Relaxed structures: Mn2NiO8

In a sheet of Mn2NiO8, one Mn atom in 6 was replaced by Fe, Tc or Ru. All runs used one cell of 33 atoms, in which the atoms and the in-plane lattice relaxed.

A sheet of Mn2NiO8, spin-polarized, relaxed in r2SCAN:
33
Lattice="-7.4113 -4.2789 0 7.4113 -4.2789 0 0 0 19.6136" pbc="T T F"
O 0 -5.705 6.55
O -2.47 -1.426 6.55
O 2.47 -1.426 6.55
Mn 0 -5.705 8.107
Mn -2.47 -1.426 8.107
Mn 2.47 -1.426 8.107
O 0.616 -7.1 8.651
O -1.516 -5.542 8.651
O 3.425 -5.542 8.651
O -4.041 -4.474 8.651
O 0.9 -4.474 8.651
O 5.841 -4.474 8.651
O -1.854 -2.821 8.651
O 3.087 -2.821 8.651
O 0.954 -1.263 8.651
Ni -2.47 -4.279 9.807
Ni 2.47 -4.279 9.807
Ni 0 0 9.807
O -0.954 -7.295 10.963
O -3.087 -5.737 10.963
O 1.854 -5.737 10.963
O -5.841 -4.084 10.963
O -0.9 -4.084 10.963
O 4.041 -4.084 10.963
O -3.425 -3.016 10.963
O 1.516 -3.016 10.963
O -0.616 -1.458 10.963
Mn -4.941 -2.853 11.506
Mn 0 -2.853 11.506
Mn 4.941 -2.853 11.506
O -4.941 -2.853 13.064
O 0 -2.853 13.064
O 4.941 -2.853 13.064

A sheet of Mn2NiO8, spin-polarized, relaxed in PBEsol:
33
Lattice="-7.3549 -4.2464 0 7.3549 -4.2464 0 0 0 19.6136" pbc="T T F"
O 0 -5.662 6.562
O -2.452 -1.415 6.562
O 2.452 -1.415 6.562
Mn 0 -5.662 8.126
Mn -2.452 -1.415 8.126
Mn 2.452 -1.415 8.126
O 0.615 -7.069 8.673
O -1.526 -5.491 8.673
O 3.377 -5.491 8.673
O -3.992 -4.426 8.673
O 0.911 -4.426 8.673
O 5.814 -4.426 8.673
O -1.837 -2.823 8.673
O 3.066 -2.823 8.673
O 0.926 -1.244 8.673
Ni -2.452 -4.246 9.807
Ni 2.452 -4.246 9.807
Ni 0 0 9.807
O -0.926 -7.248 10.941
O -3.066 -5.67 10.941
O 1.837 -5.67 10.941
O -5.814 -4.067 10.941
O -0.911 -4.067 10.941
O 3.992 -4.067 10.941
O -3.377 -3.002 10.941
O 1.526 -3.002 10.941
O -0.615 -1.424 10.941
Mn -4.903 -2.831 11.488
Mn 0 -2.831 11.488
Mn 4.903 -2.831 11.488
O -4.903 -2.831 13.051
O 0 -2.831 13.051
O 4.903 -2.831 13.051

A sheet of Mn2NiO8, spin-polarized, relaxed in r2SCAN+rVV10:
33
Lattice="-7.3001 -4.2147 0 7.3001 -4.2147 0 0 0 19.6136" pbc="T T F"
O 0 -5.62 6.544
O -2.433 -1.405 6.544
O 2.433 -1.405 6.544
Mn 0 -5.62 8.101
Mn -2.433 -1.405 8.101
Mn 2.433 -1.405 8.101
O 0.649 -6.998 8.648
O -1.518 -5.493 8.648
O 3.348 -5.493 8.648
O -3.998 -4.368 8.648
O 0.869 -4.368 8.648
O 5.736 -4.368 8.648
O -1.784 -2.783 8.648
O 3.083 -2.783 8.648
O 0.915 -1.278 8.648
Ni -2.433 -4.215 9.807
Ni 2.433 -4.215 9.807
Ni 0 0 9.807
O -0.915 -7.151 10.965
O -3.083 -5.646 10.965
O 1.784 -5.646 10.965
O -5.736 -4.061 10.965
O -0.869 -4.061 10.965
O 3.998 -4.061 10.965
O -3.348 -2.937 10.965
O 1.518 -2.937 10.965
O -0.649 -1.431 10.965
Mn -4.867 -2.81 11.513
Mn 0 -2.81 11.513
Mn 4.867 -2.81 11.513
O -4.867 -2.81 13.07
O 0 -2.81 13.07
O 4.867 -2.81 13.07

A sheet of Mn2NiO8, spin-polarized, relaxed in HSE06:
33
Lattice="-7.6987 -4.4448 0 7.6987 -4.4448 0 0 0 19.6136" pbc="T T F"
O 0 -5.926 6.553
O -2.566 -1.482 6.553
O 2.566 -1.482 6.553
Mn 0 -5.926 8.096
Mn -2.566 -1.482 8.096
Mn 2.566 -1.482 8.096
O 0.508 -7.343 8.624
O -1.481 -5.658 8.624
O 3.652 -5.658 8.624
O -4.16 -4.778 8.624
O 0.973 -4.778 8.624
O 6.105 -4.778 8.624
O -2.058 -2.898 8.624
O 3.074 -2.898 8.624
O 1.086 -1.213 8.624
Ni -2.566 -4.445 9.807
Ni 2.566 -4.445 9.807
Ni 0 0 9.807
O -1.086 -7.676 10.989
O -3.074 -5.992 10.989
O 2.058 -5.992 10.989
O -6.105 -4.111 10.989
O -0.973 -4.111 10.989
O 4.16 -4.111 10.989
O -3.652 -3.232 10.989
O 1.481 -3.232 10.989
O -0.508 -1.547 10.989
Mn -5.132 -2.963 11.518
Mn 0 -2.963 11.518
Mn 5.132 -2.963 11.518
O -5.132 -2.963 13.06
O 0 -2.963 13.06
O 5.132 -2.963 13.06

A sheet of Mn2NiO8, spin-polarized, relaxed in HSE12:
33
Lattice="-7.6985 -4.4447 0 7.6985 -4.4447 0 0 0 19.6136" pbc="T T F"
O 0 -5.926 6.565
O -2.566 -1.482 6.565
O 2.566 -1.482 6.565
Mn 0 -5.926 8.1
Mn -2.566 -1.482 8.1
Mn 2.566 -1.482 8.1
O 0.509 -7.335 8.626
O -1.475 -5.663 8.626
O 3.658 -5.663 8.626
O -4.167 -4.781 8.626
O 0.965 -4.781 8.626
O 6.098 -4.781 8.626
O -2.057 -2.89 8.626
O 3.075 -2.89 8.626
O 1.092 -1.218 8.626
Ni -2.566 -4.445 9.807
Ni 2.566 -4.445 9.807
Ni 0 0 9.807
O -1.092 -7.671 10.988
O -3.075 -5.999 10.988
O 2.057 -5.999 10.988
O -6.098 -4.108 10.988
O -0.965 -4.108 10.988
O 4.167 -4.108 10.988
O -3.658 -3.227 10.988
O 1.475 -3.227 10.988
O -0.509 -1.554 10.988
Mn -5.132 -2.963 11.514
Mn 0 -2.963 11.514
Mn 5.132 -2.963 11.514
O -5.132 -2.963 13.049
O 0 -2.963 13.049
O 5.132 -2.963 13.049

Fe substituting for Mn in a sheet of Mn2NiO8, 1 in 6, spin-polarized, relaxed in r2SCAN:
33
Lattice="-7.3594 -4.249 0 7.3594 -4.249 0 0 0 19.6136" pbc="T T F"
O -2.453 -1.416 6.535
O 2.453 -1.416 6.541
O 0 -5.665 6.556
Fe 0 -5.665 8.121
Mn -2.453 -1.416 8.092
Mn 2.453 -1.416 8.098
O 3.387 -5.523 8.635
O -4.002 -4.438 8.645
O 5.789 -4.42 8.635
O -1.816 -2.803 8.635
O 3.064 -2.813 8.645
O 0.939 -1.247 8.645
O 0.658 -7.053 8.693
O -1.531 -5.541 8.693
O 0.873 -4.402 8.693
Ni 0 -8.474 9.799
Ni -2.432 -4.261 9.799
Ni 2.432 -4.261 9.799
O 4.013 -4.076 10.928
O -3.383 -2.985 10.928
O -0.63 -1.437 10.928
O -0.942 -7.237 10.983
O -3.083 -5.694 10.974
O 1.832 -5.695 10.983
O -5.794 -4.072 10.974
O -0.891 -4.064 10.983
O 1.517 -2.982 10.974
Mn -4.889 -2.84 11.507
Mn -0.003 -2.814 11.507
Mn 4.892 -2.844 11.507
O -4.857 -2.85 13.064
O 4.867 -2.866 13.064
O -0.009 -2.782 13.064

Fe substituting for Mn in a sheet of Mn2NiO8, 1 in 6, spin-polarized, relaxed in PBEsol (doubtful):
33
Lattice="-7.2424 -4.1814 0 7.2424 -4.1814 0 0 0 19.6136" pbc="T T F"
O -2.414 -1.394 6.535
O 2.414 -1.394 6.534
O 0 -5.575 6.596
Mn -2.414 -1.394 8.097
Mn 2.414 -1.394 8.097
Fe 0 -5.575 8.157
O 3.294 -5.436 8.648
O -3.906 -4.346 8.65
O 5.716 -4.316 8.648
O -1.768 -2.792 8.648
O 3.018 -2.807 8.65
O 0.888 -1.21 8.65
O 0.712 -6.917 8.812
O -1.518 -5.521 8.812
O 0.806 -4.288 8.812
Ni -0.011 -8.333 9.784
Ni -2.382 -4.187 9.784
Ni 2.394 -4.206 9.784
O -0.906 -7.097 10.919
O -3.062 -5.573 10.94
O 1.771 -5.599 10.919
O -5.714 -4.047 10.94
O -0.865 -4.03 10.919
O 3.928 -4.043 10.913
O -3.291 -2.939 10.913
O 1.533 -2.925 10.94
O -0.637 -1.38 10.913
Mn -4.813 -2.8 11.488
Mn 0.003 -2.768 11.488
Mn 4.809 -2.795 11.488
O -4.807 -2.791 13.05
O -0.008 -2.768 13.05
O 4.815 -2.804 13.05

Fe substituting for Mn in a sheet of Mn2NiO8, 1 in 6, spin-polarized, relaxed in r2SCAN+rVV10:
33
Lattice="-7.2566 -4.1896 0 7.2566 -4.1896 0 0 0 19.6136" pbc="T T F"
O -2.419 -1.397 6.53
O 2.419 -1.397 6.538
O 0 -5.586 6.552
Fe 0 -5.586 8.117
Mn -2.419 -1.397 8.086
Mn 2.419 -1.397 8.094
O 3.317 -5.476 8.633
O -3.963 -4.339 8.646
O 5.694 -4.324 8.633
O -1.754 -2.769 8.633
O 3.061 -2.777 8.646
O 0.902 -1.263 8.646
O 0.685 -6.96 8.695
O -1.532 -5.493 8.695
O 0.847 -4.306 8.695
Ni 0 -8.355 9.798
Ni -2.398 -4.202 9.798
Ni 2.398 -4.201 9.798
O 3.973 -4.054 10.926
O -3.313 -2.911 10.926
O -0.66 -1.413 10.926
O -0.904 -7.105 10.982
O -3.076 -5.608 10.978
O 1.767 -5.61 10.982
O -5.699 -4.049 10.978
O -0.863 -4.044 10.982
O 1.519 -2.911 10.978
Mn -4.82 -2.798 11.511
Mn -0.004 -2.776 11.511
Mn 4.825 -2.806 11.511
O -4.785 -2.804 13.067
O 4.802 -2.833 13.067
O -0.017 -2.742 13.067

Tc substituting for Mn in a sheet of Mn2NiO8, 1 in 6, spin-polarized, relaxed in r2SCAN:
33
Lattice="-7.4972 -4.3285 0 7.4972 -4.3285 0 0 0 19.6136" pbc="T T F"
O 0 -5.771 6.35
O -2.499 -1.443 6.563
O 2.499 -1.443 6.6
Tc 0 -5.771 8.021
Mn -2.499 -1.443 8.122
Mn 2.499 -1.443 8.159
O 0.632 -7.277 8.595
O -1.62 -5.566 8.595
O 0.987 -4.471 8.595
O 3.49 -5.557 8.664
O 5.938 -4.573 8.664
O -4.14 -4.513 8.705
O -1.931 -2.856 8.664
O 3.159 -2.816 8.705
O 0.98 -1.328 8.705
Ni -2.548 -4.314 9.829
Ni 2.536 -4.294 9.829
Ni 0.012 -0.049 9.829
O -0.976 -7.394 10.917
O 1.894 -5.805 10.917
O -0.918 -4.114 10.917
O -3.089 -5.806 10.987
O -5.923 -4.101 10.987
O 4.091 -4.102 11.001
O -3.491 -3.064 11.001
O 1.515 -3.079 10.987
O -0.599 -1.492 11.001
Mn -2.473 -7.208 11.507
Mn 2.481 -7.194 11.507
Mn -0.008 -2.911 11.507
O -2.425 -7.211 13.064
O 2.459 -7.152 13.064
O -0.034 -2.951 13.064

Tc substituting for Mn in a sheet of Mn2NiO8, 1 in 6, spin-polarized, relaxed in PBEsol:
33
Lattice="-7.4479 -4.3 0 7.4479 -4.3 0 0 0 19.6136" pbc="T T F"
O 0 -5.733 6.362
O -2.483 -1.433 6.578
O 2.483 -1.433 6.611
Tc 0 -5.733 8.038
Mn -2.483 -1.433 8.143
Mn 2.483 -1.433 8.176
O 0.629 -7.246 8.612
O -1.624 -5.522 8.612
O 0.996 -4.433 8.612
O 3.446 -5.508 8.689
O -4.09 -4.472 8.726
O 5.92 -4.53 8.689
O -1.918 -2.862 8.689
O 3.138 -2.822 8.726
O 0.953 -1.306 8.726
Ni -2.532 -4.283 9.831
Ni 2.522 -4.266 9.831
Ni 0.01 -0.052 9.831
O -0.948 -7.361 10.905
O 1.884 -5.741 10.905
O -0.935 -4.098 10.905
O -3.069 -5.745 10.961
O -5.904 -4.085 10.961
O 4.043 -4.09 10.975
O -3.445 -3.053 10.975
O 1.525 -3.07 10.961
O -0.598 -1.457 10.975
Mn -2.46 -7.163 11.488
Mn 2.468 -7.149 11.488
Mn -0.008 -2.888 11.488
O -2.431 -7.171 13.052
O 2.461 -7.12 13.052
O -0.03 -2.909 13.052

Tc substituting for Mn in a sheet of Mn2NiO8, 1 in 6, spin-polarized, relaxed in r2SCAN+rVV10:
33
Lattice="-7.3725 -4.2565 0 7.3725 -4.2565 0 0 0 19.6136" pbc="T T F"
O 0 -5.675 6.346
O -2.457 -1.419 6.556
O 2.457 -1.419 6.594
Tc 0 -5.675 8.017
Mn -2.457 -1.419 8.113
Mn 2.457 -1.419 8.152
O 0.672 -7.161 8.595
O -1.623 -5.515 8.595
O 0.951 -4.35 8.595
O 3.402 -5.504 8.66
O 5.82 -4.451 8.66
O -4.09 -4.395 8.702
O -1.85 -2.815 8.66
O 3.154 -2.773 8.702
O 0.936 -1.345 8.702
Ni -2.506 -4.242 9.83
Ni 2.494 -4.222 9.83
Ni 0.011 -0.049 9.83
O -0.93 -7.23 10.918
O 1.812 -5.703 10.918
O -0.882 -4.093 10.918
O -3.087 -5.704 10.991
O -5.804 -4.078 10.991
O 4.044 -4.079 11.003
O -3.405 -2.971 11.003
O 1.519 -2.988 10.991
O -0.639 -1.463 11.003
Mn -2.43 -7.088 11.514
Mn 2.438 -7.073 11.514
Mn -0.009 -2.865 11.514
O -2.379 -7.09 13.07
O 2.415 -7.028 13.07
O -0.036 -2.908 13.07

Tc substituting for Mn in a sheet of Mn2NiO8, 1 in 6, spin-polarized, relaxed in HSE06:
33
Lattice="-7.7818 -4.4928 0 7.7818 -4.4928 0 0 0 19.6136" pbc="T T F"
O 0 -5.99 6.36
O -2.594 -1.498 6.567
O 2.594 -1.498 6.607
Tc 0 -5.99 8.017
Mn -2.594 -1.498 8.11
Mn 2.594 -1.498 8.15
O 0.506 -7.524 8.583
O -1.581 -5.662 8.583
O 3.718 -5.675 8.639
O 6.196 -4.876 8.639
O 1.075 -4.786 8.583
O -2.133 -2.928 8.639
O -4.265 -4.803 8.681
O 3.161 -2.89 8.681
O 1.104 -1.293 8.681
Ni -2.639 -4.48 9.823
Ni 2.628 -4.46 9.823
Ni 0.011 -0.046 9.823
O -1.113 -7.772 10.942
O 2.099 -6.063 10.942
O -0.987 -4.136 10.942
O -3.08 -6.061 10.999
O -6.181 -4.13 10.999
O 4.203 -4.128 11.031
O -3.714 -3.281 11.031
O 1.479 -3.288 10.999
O -0.489 -1.576 11.031
Mn -2.572 -7.481 11.516
Mn 2.577 -7.473 11.516
Mn -0.005 -3.017 11.516
O -2.521 -7.474 13.058
O 2.545 -7.432 13.058
O -0.024 -3.065 13.058

Tc substituting for Mn in a sheet of Mn2NiO8, 1 in 6, spin-polarized, relaxed in HSE12:
33
Lattice="-7.782 -4.4929 0 7.782 -4.4929 0 0 0 19.6136" pbc="T T F"
O 0 -5.991 6.37
O -2.594 -1.498 6.575
O 2.594 -1.498 6.615
Tc 0 -5.991 8.019
Mn -2.594 -1.498 8.111
Mn 2.594 -1.498 8.151
O 0.5 -7.519 8.585
O -1.574 -5.659 8.585
O 3.725 -5.675 8.637
O 6.193 -4.881 8.637
O 1.074 -4.793 8.585
O -2.136 -2.922 8.637
O -4.269 -4.809 8.678
O 3.158 -2.885 8.678
O 1.111 -1.292 8.678
Ni -2.638 -4.481 9.822
Ni 2.626 -4.46 9.822
Ni 0.012 -0.044 9.822
O -1.119 -7.772 10.945
O 2.102 -6.069 10.945
O -0.983 -4.131 10.945
O -3.077 -6.068 11.002
O -6.177 -4.123 11.002
O 4.208 -4.123 11.028
O -3.721 -3.28 11.028
O 1.471 -3.288 11.002
O -0.487 -1.583 11.028
Mn -2.573 -7.483 11.515
Mn 2.579 -7.473 11.515
Mn -0.006 -3.016 11.515
O -2.524 -7.479 13.049
O 2.551 -7.432 13.049
O -0.027 -3.061 13.049

Ru substituting for Mn in a sheet of Mn2NiO8, 1 in 6, spin-polarized, relaxed in r2SCAN:
33
Lattice="-7.4286 -4.2889 0 7.4286 -4.2889 0 0 0 19.6136" pbc="T T F"
O 0 -5.719 6.328
O -2.476 -1.43 6.555
O 2.476 -1.43 6.589
Ru 0 -5.719 8.004
Mn -2.476 -1.43 8.114
Mn 2.476 -1.43 8.149
O 0.67 -7.198 8.613
O -1.616 -5.559 8.613
O 0.946 -4.399 8.613
O 3.437 -5.529 8.659
O -4.094 -4.458 8.699
O 5.874 -4.501 8.659
O -1.882 -2.836 8.659
O 3.139 -2.804 8.699
O 0.955 -1.316 8.699
Ni -2.518 -4.272 9.836
Ni 2.511 -4.261 9.836
Ni 0.006 -0.044 9.836
O -0.948 -7.302 10.918
O 1.846 -5.748 10.918
O -0.898 -4.105 10.918
O -3.084 -5.748 10.989
O -5.861 -4.086 10.989
O 4.065 -4.092 10.997
O -3.442 -3.012 10.997
O 1.516 -3.033 10.989
O -0.624 -1.475 10.997
Mn -2.45 -7.143 11.514
Mn 2.459 -7.128 11.514
Mn -0.009 -2.885 11.514
O -2.4 -7.147 13.07
O 2.437 -7.083 13.07
O -0.037 -2.926 13.07

Ru substituting for Mn in a sheet of Mn2NiO8, 1 in 6, spin-polarized, relaxed in PBEsol (doubtful):
33
Lattice="-7.3629 -4.251 0 7.3629 -4.251 0 0 0 19.6136" pbc="T T F"
O 0 -5.668 6.342
O -2.454 -1.417 6.563
O 2.454 -1.417 6.593
Ru 0 -5.668 8.018
Mn -2.454 -1.417 8.129
Mn 2.454 -1.417 8.16
O 0.688 -7.126 8.663
O -1.607 -5.535 8.663
O 3.384 -5.472 8.679
O -4.025 -4.412 8.711
O 5.841 -4.445 8.679
O 0.918 -4.343 8.663
O -1.862 -2.836 8.679
O 3.1 -2.811 8.711
O 0.924 -1.28 8.711
Ni -2.485 -4.231 9.833
Ni 2.487 -4.234 9.833
Ni -0.001 -0.037 9.833
O -0.922 -7.235 10.881
O 1.818 -5.683 10.881
O -0.896 -4.086 10.881
O -3.076 -5.676 10.955
O -5.818 -4.077 10.955
O 4.003 -4.065 10.997
O -3.389 -3.003 10.997
O 1.531 -3 10.955
O -0.613 -1.434 10.997
Mn -2.429 -7.073 11.497
Mn 2.431 -7.069 11.497
Mn -0.003 -2.862 11.497
O -2.364 -7.058 13.058
O 2.386 -7.02 13.058
O -0.022 -2.926 13.058

Ru substituting for Mn in a sheet of Mn2NiO8, 1 in 6, spin-polarized, relaxed in r2SCAN+rVV10:
33
Lattice="-7.3152 -4.2235 0 7.3152 -4.2235 0 0 0 19.6136" pbc="T T F"
O 0 -5.631 6.329
O -2.438 -1.408 6.545
O 2.438 -1.408 6.58
Ru 0 -5.631 8.005
Mn -2.438 -1.408 8.104
Mn 2.438 -1.408 8.139
O 0.703 -7.093 8.62
O -1.617 -5.509 8.62
O 0.915 -4.292 8.62
O 3.358 -5.481 8.653
O -4.044 -4.354 8.694
O 5.767 -4.391 8.653
O -1.809 -2.799 8.653
O 3.128 -2.767 8.694
O 0.916 -1.325 8.694
Ni -2.477 -4.208 9.835
Ni 2.471 -4.198 9.835
Ni 0.005 -0.041 9.835
O -0.911 -7.155 10.921
O 1.775 -5.658 10.921
O -0.864 -4.081 10.921
O -3.084 -5.655 10.994
O -5.753 -4.067 10.994
O 4.018 -4.069 10.996
O -3.362 -2.932 10.996
O 1.522 -2.949 10.994
O -0.656 -1.445 10.996
Mn -2.415 -7.034 11.52
Mn 2.423 -7.021 11.52
Mn -0.007 -2.838 11.52
O -2.367 -7.039 13.076
O 2.403 -6.977 13.076
O -0.036 -2.878 13.076
